Relaxed structures from a DFT study of 1,3-dimethylimidazol-2-ylidene adsorbed on amorphous SiO2 with 4.1 OH per nm²

They can include metastable forms and reference structures, such as a clean host or a free molecule. Learned potentials proposed many of the starting structures, and made any amorphous part.

A slab (C5H20N2O60Si29), relaxed in r2SCAN+rVV10 with the first 34 atoms held:
116
Lattice="12.0481 0 0 -0.1842 12.0409 0 0 0 32" pbc="T T F"
H 6.495 8.504 5
H 1.397 2.37 5.221
H 5.891 4.253 5.189
H 11.44 11.547 5.236
O 0.269 11.591 5.618
O 0.771 2.226 5.933
O 8.161 3.645 6.092
H 10.633 4.226 6.212
Si 6.606 3.958 6.436
Si 6.571 8.685 6.449
Si 0.771 0.764 6.654
O 7.192 10.182 6.744
H 2.94 4.14 6.884
Si 9.444 3.98 7.027
O 5.941 2.668 7.147
O 7.549 7.546 7.092
O 5.076 8.57 7.086
O 2.237 0.405 7.21
O 6.488 5.182 7.481
O 9.145 0.083 7.704
O 11.695 0.874 7.784
O 9.067 5.368 7.81
O 3.884 10.753 7.875
O 9.703 2.679 7.951
Si 7.654 6.183 7.968
Si 7.948 10.878 8
Si 3.326 0.06 8.346
Si 10.2 1.178 8.301
Si 4.285 9.267 8.312
O 8.806 9.659 8.647
O 2.967 8.441 8.835
O 6.863 11.426 9.101
O 5.329 9.28 9.562
O 2.308 11.819 9.685
Si 3.02 4.295 8.328
O 3.046 5.892 8.447
O 4.473 1.16 8.662
Si 5.366 2.512 8.664
O 4.381 3.737 8.995
O 1.805 3.6 9.153
O 7.311 6.422 9.531
Si 2.86 7.015 9.562
O 6.54 2.623 9.788
O 10.351 1.097 9.903
O 1.412 6.768 10.24
Si 9.185 9.466 10.218
O 10.668 10.002 10.497
O 11.731 3.265 10.563
O 4.136 7.03 10.58
Si 1.296 3.319 10.666
O 8.994 7.953 10.708
Si 7.103 11.492 10.707
O 9.044 3.175 10.8
Si 10.453 2.354 10.93
Si 4.973 8.396 10.91
O 7.969 0.863 11.024
Si 7.606 2.434 10.996
Si 7.664 7.059 10.971
Si 1.998 0.28 11.133
O 8.16 10.35 11.108
O 1.955 1.92 11.224
O 0.322 11.792 11.365
O 6.408 7.97 11.507
O 1.695 4.577 11.642
Si 1.157 6.132 11.716
O 5.863 11.353 11.741
Si 11.419 10.572 11.806
O 3.994 9.26 11.862
O 7.954 5.992 12.135
O 11.707 6.201 12.287
O 0.237 9.326 12.347
O 2.75 11.627 12.27
O 10.729 1.801 12.417
O 7.061 2.756 12.486
O 1.98 7.18 12.673
O 10.367 11.217 12.88
Si 3.357 10.274 12.953
Si 1.15 8.434 13.35
Si 5.933 11.304 13.395
Si 10.256 0.672 13.474
H 7.968 10.361 13.502
H 1.247 2.209 13.651
H 3.944 2.408 13.705
Si 8.37 6.31 13.7
O 9.729 7.204 13.68
O 8.697 0.953 13.764
Si 7.352 1.881 13.855
Si 11.206 6.513 13.86
O 2.279 9.476 13.87
O 7.092 10.281 13.896
O 4.542 10.707 13.946
O 6.18 0.767 13.971
H 5.464 4.71 14.001
C 3.685 3.382 14.083
C 4.432 4.51 14.23
H 4.217 7.362 14.168
H 7.034 8.039 14.213
O 7.148 7.103 14.424
O 0.175 7.718 14.415
N 2.423 3.676 14.541
O 8.684 4.939 14.495
C 1.278 2.774 14.579
H 0.377 3.383 14.674
H 9.722 4.914 14.708
O 11.173 5.222 14.749
O 11.111 0.775 14.847
N 3.611 5.465 14.781
H 7.812 3.691 15.005
C 2.395 4.942 14.956
O 7.316 2.836 15.129
C 3.999 6.832 15.093
H 1.514 5.441 15.334
H 1.38 2.085 15.415
H 10.765 1.362 15.523
H 3.176 7.321 15.608
H 4.889 6.819 15.717

A slab (C5H20N2O60Si29), relaxed in r2SCAN+rVV10 with the first 34 atoms held:
116
Lattice="12.0481 0 0 -0.1842 12.0409 0 0 0 32" pbc="T T F"
H 6.495 8.504 5
H 1.397 2.37 5.221
H 5.891 4.253 5.189
H 11.44 11.547 5.236
O 0.269 11.591 5.618
O 0.771 2.226 5.933
O 8.161 3.645 6.092
H 10.633 4.226 6.212
Si 6.606 3.958 6.436
Si 6.571 8.685 6.449
Si 0.771 0.764 6.654
O 7.192 10.182 6.744
H 2.94 4.14 6.884
Si 9.444 3.98 7.027
O 5.941 2.668 7.147
O 7.549 7.546 7.092
O 5.076 8.57 7.086
O 2.237 0.405 7.21
O 6.488 5.182 7.481
O 9.145 0.083 7.704
O 11.695 0.874 7.784
O 9.067 5.368 7.81
O 3.884 10.753 7.875
O 9.703 2.679 7.951
Si 7.654 6.183 7.968
Si 7.948 10.878 8
Si 3.326 0.06 8.346
Si 10.2 1.178 8.301
Si 4.285 9.267 8.312
O 8.806 9.659 8.647
O 2.967 8.441 8.835
O 6.863 11.426 9.101
O 5.329 9.28 9.562
O 2.308 11.819 9.685
Si 2.984 4.293 8.338
O 2.949 5.886 8.486
O 4.464 1.167 8.651
Si 5.347 2.52 8.661
O 4.365 3.751 8.981
O 1.784 3.579 9.17
O 7.263 6.424 9.512
Si 2.861 7.029 9.594
O 6.497 2.606 9.811
O 10.337 1.103 9.911
Si 9.208 9.437 10.23
O 1.453 6.871 10.363
O 11.648 3.331 10.52
O 4.177 7.003 10.556
O 10.694 9.887 10.649
Si 1.219 3.326 10.67
O 8.959 7.916 10.704
Si 7.108 11.472 10.703
O 8.975 3.18 10.796
Si 10.4 2.389 10.904
Si 7.597 7.066 10.941
Si 4.964 8.397 10.889
Si 7.549 2.421 11.028
O 7.934 0.852 11.077
O 8.19 10.351 11.098
Si 1.988 0.25 11.152
O 1.764 1.877 11.209
O 6.408 8.037 11.494
O 0.436 11.531 11.542
O 1.6 4.587 11.656
O 5.861 11.268 11.707
Si 1.1 6.164 11.78
O 3.948 9.262 11.759
Si 11.37 10.462 12.022
O 7.727 5.955 12.105
O 11.543 6.143 12.072
O 2.925 11.761 12.197
O 10.693 1.907 12.422
O 7.024 2.749 12.526
Si 3.325 10.306 12.822
O 1.772 7.118 12.914
O 11.857 9.213 12.914
O 10.259 11.318 12.89
H 7.955 10.285 13.401
Si 5.911 11.201 13.351
Si 10.24 0.769 13.489
O 2.108 9.6 13.521
H 11.048 4.11 13.632
Si 10.905 6.351 13.564
O 9.451 7.052 13.635
Si 7.976 6.375 13.67
Si 0.985 8.35 13.779
O 7.103 10.199 13.848
O 6.199 0.644 13.938
O 8.718 1.111 13.891
Si 7.26 1.854 13.887
O 4.527 10.581 13.885
H 6.862 8.291 14.038
O 10.701 4.821 14.182
O 6.869 7.356 14.302
O 11.872 7.257 14.446
H 8.949 4.719 14.648
O 8.037 5.069 14.638
H 3.536 7.336 14.55
O 11.197 0.844 14.805
H 7.226 3.687 15.103
O 7.03 2.734 15.202
H 11.107 1.615 15.368
H 4.621 8.482 15.361
C 3.855 7.725 15.513
C 1.515 8.583 15.638
H 10.938 9.019 15.732
H 11.513 10.685 16.008
H 4.256 6.912 16.114
N 2.709 8.316 16.196
C 11.473 9.674 16.416
N 0.772 9.15 16.607
H 10.966 9.685 17.378
C 2.721 8.718 17.513
C 1.503 9.253 17.771
H 3.584 8.58 18.141
H 1.094 9.688 18.664

A slab (C5H20N2O60Si29), relaxed in r2SCAN+rVV10 with the first 34 atoms held:
116
Lattice="12.0481 0 0 -0.1842 12.0409 0 0 0 32" pbc="T T F"
H 6.495 8.504 5
H 1.397 2.37 5.221
H 5.891 4.253 5.189
H 11.44 11.547 5.236
O 0.269 11.591 5.618
O 0.771 2.226 5.933
O 8.161 3.645 6.092
H 10.633 4.226 6.212
Si 6.606 3.958 6.436
Si 6.571 8.685 6.449
Si 0.771 0.764 6.654
O 7.192 10.182 6.744
H 2.94 4.14 6.884
Si 9.444 3.98 7.027
O 5.941 2.668 7.147
O 7.549 7.546 7.092
O 5.076 8.57 7.086
O 2.237 0.405 7.21
O 6.488 5.182 7.481
O 9.145 0.083 7.704
O 11.695 0.874 7.784
O 9.067 5.368 7.81
O 3.884 10.753 7.875
O 9.703 2.679 7.951
Si 7.654 6.183 7.968
Si 7.948 10.878 8
Si 3.326 0.06 8.346
Si 10.2 1.178 8.301
Si 4.285 9.267 8.312
O 8.806 9.659 8.647
O 2.967 8.441 8.835
O 6.863 11.426 9.101
O 5.329 9.28 9.562
O 2.308 11.819 9.685
Si 3.019 4.296 8.328
O 3.045 5.892 8.448
O 4.473 1.16 8.662
Si 5.366 2.512 8.664
O 4.38 3.737 8.995
O 1.804 3.6 9.153
O 7.311 6.422 9.531
Si 2.859 7.015 9.562
O 6.54 2.624 9.788
O 10.351 1.097 9.903
O 1.412 6.768 10.241
Si 9.185 9.466 10.218
O 10.668 10.003 10.497
O 11.731 3.265 10.563
O 4.136 7.03 10.58
Si 1.296 3.32 10.667
O 8.993 7.953 10.708
Si 7.103 11.492 10.707
O 9.044 3.175 10.8
Si 10.452 2.354 10.931
Si 4.973 8.396 10.91
O 7.969 0.863 11.024
Si 7.605 2.434 10.996
Si 7.663 7.059 10.971
Si 1.998 0.281 11.133
O 8.16 10.35 11.108
O 1.955 1.92 11.224
O 0.322 11.792 11.365
O 6.407 7.971 11.508
O 1.694 4.577 11.643
Si 1.156 6.132 11.718
O 5.862 11.352 11.741
Si 11.419 10.573 11.806
O 3.994 9.259 11.862
O 7.954 5.992 12.135
O 11.706 6.202 12.288
O 0.236 9.326 12.348
O 2.75 11.627 12.27
O 10.728 1.801 12.417
O 7.06 2.756 12.486
O 1.98 7.18 12.675
O 10.366 11.217 12.879
Si 3.357 10.274 12.953
Si 1.149 8.434 13.35
Si 5.933 11.304 13.395
Si 10.255 0.673 13.474
H 7.966 10.359 13.5
H 1.252 2.217 13.649
H 3.948 2.424 13.721
Si 8.368 6.31 13.701
O 9.726 7.205 13.681
O 8.696 0.955 13.764
Si 7.35 1.881 13.855
Si 11.204 6.514 13.861
O 2.278 9.476 13.87
O 7.091 10.281 13.896
O 4.542 10.707 13.946
O 6.179 0.767 13.97
H 5.459 4.73 14.036
C 3.684 3.397 14.101
H 4.202 7.376 14.199
H 7.028 8.036 14.213
C 4.427 4.525 14.257
O 7.144 7.1 14.424
O 0.174 7.72 14.415
O 8.683 4.938 14.495
C 1.276 2.779 14.579
N 2.418 3.685 14.552
H 0.372 3.385 14.67
H 9.721 4.914 14.709
O 11.11 0.775 14.847
O 11.172 5.224 14.751
N 3.599 5.476 14.805
H 7.81 3.691 15.006
C 2.383 4.949 14.971
O 7.314 2.837 15.129
C 3.982 6.844 15.122
H 1.497 5.444 15.344
H 1.374 2.088 15.414
H 10.762 1.36 15.524
H 3.155 7.33 15.634
H 4.868 6.833 15.751

A slab (C5H20N2O60Si29), relaxed in r2SCAN+rVV10 with the first 34 atoms held:
116
Lattice="12.0481 0 0 -0.1842 12.0409 0 0 0 32" pbc="T T F"
H 6.495 8.504 5
H 1.397 2.37 5.221
H 5.891 4.253 5.189
H 11.44 11.547 5.236
O 0.269 11.591 5.618
O 0.771 2.226 5.933
O 8.161 3.645 6.092
H 10.633 4.226 6.212
Si 6.606 3.958 6.436
Si 6.571 8.685 6.449
Si 0.771 0.764 6.654
O 7.192 10.182 6.744
H 2.94 4.14 6.884
Si 9.444 3.98 7.027
O 5.941 2.668 7.147
O 7.549 7.546 7.092
O 5.076 8.57 7.086
O 2.237 0.405 7.21
O 6.488 5.182 7.481
O 9.145 0.083 7.704
O 11.695 0.874 7.784
O 9.067 5.368 7.81
O 3.884 10.753 7.875
O 9.703 2.679 7.951
Si 7.654 6.183 7.968
Si 7.948 10.878 8
Si 3.326 0.06 8.346
Si 10.2 1.178 8.301
Si 4.285 9.267 8.312
O 8.806 9.659 8.647
O 2.967 8.441 8.835
O 6.863 11.426 9.101
O 5.329 9.28 9.562
O 2.308 11.819 9.685
Si 3.02 4.296 8.328
O 3.047 5.893 8.448
O 4.473 1.16 8.662
Si 5.367 2.512 8.664
O 4.381 3.737 8.995
O 1.805 3.603 9.154
O 7.311 6.422 9.531
Si 2.861 7.015 9.563
O 6.54 2.623 9.788
O 10.351 1.098 9.903
O 1.413 6.768 10.242
Si 9.186 9.467 10.218
O 10.667 10.005 10.498
O 11.731 3.267 10.561
O 4.136 7.031 10.581
Si 1.296 3.321 10.667
O 8.995 7.953 10.708
Si 7.103 11.493 10.707
O 9.044 3.177 10.798
Si 10.453 2.356 10.929
Si 4.974 8.397 10.911
O 7.97 0.863 11.025
Si 7.607 2.434 10.996
Si 7.665 7.059 10.97
Si 1.999 0.282 11.133
O 8.16 10.35 11.109
O 1.955 1.921 11.224
O 0.322 11.794 11.364
O 6.409 7.971 11.508
O 1.694 4.577 11.646
Si 1.157 6.133 11.719
O 5.862 11.354 11.741
Si 11.419 10.575 11.806
O 3.995 9.261 11.863
O 7.956 5.992 12.134
O 11.707 6.204 12.289
O 0.237 9.329 12.346
O 2.75 11.628 12.269
O 10.73 1.805 12.416
O 7.064 2.758 12.487
O 1.98 7.182 12.676
O 10.367 11.221 12.88
Si 3.358 10.277 12.952
Si 1.149 8.437 13.349
Si 5.934 11.306 13.394
Si 10.261 0.677 13.475
H 7.967 10.358 13.498
H 1.282 2.243 13.657
Si 8.37 6.308 13.7
O 9.726 7.206 13.681
O 8.703 0.96 13.77
H 3.981 2.452 13.769
Si 7.354 1.884 13.855
Si 11.205 6.518 13.861
O 2.278 9.48 13.869
O 7.092 10.282 13.895
O 4.543 10.71 13.946
O 6.183 0.768 13.97
C 3.708 3.426 14.139
H 5.482 4.764 14.095
H 4.206 7.408 14.217
H 7.027 8.029 14.212
C 4.446 4.557 14.3
O 7.144 7.094 14.425
O 0.174 7.724 14.415
O 8.688 4.936 14.493
C 1.296 2.804 14.587
N 2.435 3.714 14.57
H 0.389 3.407 14.672
H 9.726 4.915 14.708
O 11.122 0.781 14.843
O 11.175 5.229 14.753
N 3.608 5.509 14.832
H 7.812 3.691 15.007
C 2.392 4.98 14.982
O 7.311 2.84 15.13
C 3.983 6.881 15.142
H 1.5 5.474 15.343
H 1.39 2.113 15.422
H 10.783 1.374 15.518
H 3.151 7.365 15.646
H 4.865 6.877 15.777

A slab (C5H20N2O60Si29), relaxed in r2SCAN+rVV10 with the first 34 atoms held:
116
Lattice="12.0481 0 0 -0.1842 12.0409 0 0 0 32" pbc="T T F"
H 6.495 8.504 5
H 1.397 2.37 5.221
H 5.891 4.253 5.189
H 11.44 11.547 5.236
O 0.269 11.591 5.618
O 0.771 2.226 5.933
O 8.161 3.645 6.092
H 10.633 4.226 6.212
Si 6.606 3.958 6.436
Si 6.571 8.685 6.449
Si 0.771 0.764 6.654
O 7.192 10.182 6.744
H 2.94 4.14 6.884
Si 9.444 3.98 7.027
O 5.941 2.668 7.147
O 7.549 7.546 7.092
O 5.076 8.57 7.086
O 2.237 0.405 7.21
O 6.488 5.182 7.481
O 9.145 0.083 7.704
O 11.695 0.874 7.784
O 9.067 5.368 7.81
O 3.884 10.753 7.875
O 9.703 2.679 7.951
Si 7.654 6.183 7.968
Si 7.948 10.878 8
Si 3.326 0.06 8.346
Si 10.2 1.178 8.301
Si 4.285 9.267 8.312
O 8.806 9.659 8.647
O 2.967 8.441 8.835
O 6.863 11.426 9.101
O 5.329 9.28 9.562
O 2.308 11.819 9.685
Si 3.024 4.3 8.329
O 3.037 5.895 8.46
O 4.469 1.163 8.661
Si 5.368 2.51 8.664
O 4.385 3.74 8.995
O 1.81 3.608 9.156
O 7.306 6.429 9.527
Si 2.857 7.02 9.574
O 6.54 2.612 9.788
O 10.364 1.102 9.9
Si 9.181 9.461 10.219
O 1.413 6.769 10.271
O 11.729 3.288 10.546
O 10.662 10.002 10.506
O 4.131 7.037 10.591
Si 1.292 3.323 10.664
O 8.998 7.946 10.707
Si 7.109 11.495 10.707
O 9.047 3.182 10.774
Si 10.455 2.367 10.916
Si 4.977 8.401 10.915
O 7.996 0.858 11.013
Si 7.619 2.426 10.988
Si 7.664 7.052 10.973
Si 1.995 0.286 11.131
O 8.154 10.342 11.108
O 1.951 1.925 11.218
O 0.316 11.804 11.347
O 6.412 7.977 11.505
O 1.697 4.57 11.659
Si 1.167 6.126 11.746
O 5.869 11.374 11.744
Si 11.418 10.591 11.803
O 3.999 9.271 11.863
O 7.937 5.977 12.124
O 11.712 6.168 12.334
O 0.26 9.349 12.333
O 2.742 11.629 12.268
O 10.74 1.828 12.402
O 7.08 2.743 12.474
O 1.973 7.183 12.705
O 10.378 11.239 12.885
H 4.816 3.499 13.011
Si 3.37 10.289 12.952
H 3.165 2.854 13.129
Si 1.158 8.461 13.347
Si 5.951 11.323 13.398
Si 10.294 0.707 13.477
H 7.989 10.388 13.54
C 4.013 3.231 13.692
Si 8.311 6.244 13.722
O 9.671 7.19 13.674
O 8.742 0.994 13.798
Si 11.161 6.602 13.84
Si 7.383 1.915 13.877
O 2.296 9.484 13.881
O 7.098 10.281 13.89
O 4.553 10.73 13.945
O 6.227 0.773 13.987
H 7.029 8.069 14.066
H 4.372 2.475 14.388
N 3.596 4.419 14.426
O 7.102 7.154 14.369
O 0.133 7.778 14.398
O 8.594 4.933 14.534
H 5.428 5.564 14.487
O 11.207 0.805 14.811
H 1.525 3.96 14.808
C 4.39 5.437 14.755
H 7.824 3.809 14.923
H 10.263 4.988 14.912
O 11.197 5.343 14.85
C 2.349 4.634 14.965
O 7.308 2.911 15.103
H 10.975 1.489 15.443
N 3.685 6.295 15.496
C 2.405 5.814 15.638
H 3.662 8.383 15.623
H 5.259 7.61 15.796
C 4.204 7.54 16.049
H 1.639 6.354 16.165
H 4.082 7.528 17.13

A slab (C5H20N2O60Si29), relaxed in r2SCAN+rVV10 with the first 34 atoms held:
116
Lattice="12.0481 0 0 -0.1842 12.0409 0 0 0 32" pbc="T T F"
H 6.495 8.504 5
H 1.397 2.37 5.221
H 5.891 4.253 5.189
H 11.44 11.547 5.236
O 0.269 11.591 5.618
O 0.771 2.226 5.933
O 8.161 3.645 6.092
H 10.633 4.226 6.212
Si 6.606 3.958 6.436
Si 6.571 8.685 6.449
Si 0.771 0.764 6.654
O 7.192 10.182 6.744
H 2.94 4.14 6.884
Si 9.444 3.98 7.027
O 5.941 2.668 7.147
O 7.549 7.546 7.092
O 5.076 8.57 7.086
O 2.237 0.405 7.21
O 6.488 5.182 7.481
O 9.145 0.083 7.704
O 11.695 0.874 7.784
O 9.067 5.368 7.81
O 3.884 10.753 7.875
O 9.703 2.679 7.951
Si 7.654 6.183 7.968
Si 7.948 10.878 8
Si 3.326 0.06 8.346
Si 10.2 1.178 8.301
Si 4.285 9.267 8.312
O 8.806 9.659 8.647
O 2.967 8.441 8.835
O 6.863 11.426 9.101
O 5.329 9.28 9.562
O 2.308 11.819 9.685
Si 3.023 4.299 8.329
O 3.038 5.895 8.46
O 4.47 1.163 8.661
Si 5.368 2.51 8.664
O 4.384 3.739 8.995
O 1.808 3.609 9.156
O 7.308 6.428 9.528
Si 2.857 7.02 9.573
O 6.539 2.614 9.788
O 10.365 1.102 9.9
Si 9.181 9.462 10.22
O 1.413 6.77 10.269
O 11.73 3.286 10.55
O 10.662 10.004 10.507
O 4.131 7.036 10.591
Si 1.293 3.322 10.664
O 8.998 7.947 10.707
Si 7.11 11.496 10.707
O 9.047 3.183 10.774
Si 10.455 2.367 10.918
Si 4.978 8.4 10.914
O 7.996 0.859 11.009
Si 7.619 2.428 10.987
Si 7.666 7.053 10.973
Si 1.997 0.287 11.131
O 8.153 10.343 11.109
O 1.956 1.927 11.22
O 0.316 11.807 11.347
O 6.413 7.977 11.504
O 1.698 4.572 11.658
Si 1.167 6.127 11.744
O 5.869 11.378 11.745
Si 11.419 10.592 11.802
O 4.001 9.271 11.864
O 7.94 5.978 12.125
O 11.713 6.17 12.332
O 0.264 9.351 12.331
O 2.743 11.628 12.268
O 10.736 1.828 12.404
O 7.079 2.743 12.473
O 1.974 7.183 12.702
O 10.381 11.237 12.888
H 4.875 3.601 13.046
Si 3.371 10.289 12.951
H 3.211 2.975 13.097
Si 1.161 8.461 13.345
Si 5.95 11.327 13.399
Si 10.29 0.705 13.478
H 7.99 10.399 13.55
C 4.046 3.329 13.695
Si 8.313 6.25 13.723
O 9.675 7.193 13.674
O 8.735 0.983 13.79
Si 11.164 6.603 13.839
Si 7.383 1.914 13.875
O 2.298 9.483 13.881
O 7.096 10.285 13.892
O 4.553 10.73 13.945
O 6.222 0.777 13.99
H 7.038 8.081 14.058
H 4.372 2.553 14.386
N 3.62 4.506 14.442
O 7.106 7.166 14.365
O 0.135 7.78 14.396
O 8.592 4.941 14.539
H 5.44 5.676 14.497
O 11.197 0.807 14.816
H 1.558 4.021 14.837
O 11.2 5.344 14.848
C 4.407 5.53 14.773
H 7.831 3.812 14.922
H 10.265 4.991 14.911
C 2.376 4.702 14.994
O 7.321 2.909 15.103
H 10.968 1.499 15.44
N 3.699 6.374 15.526
C 2.425 5.878 15.676
H 3.656 8.461 15.674
H 5.263 7.703 15.818
C 4.212 7.62 16.085
H 1.657 6.406 16.212
H 4.106 7.596 17.168
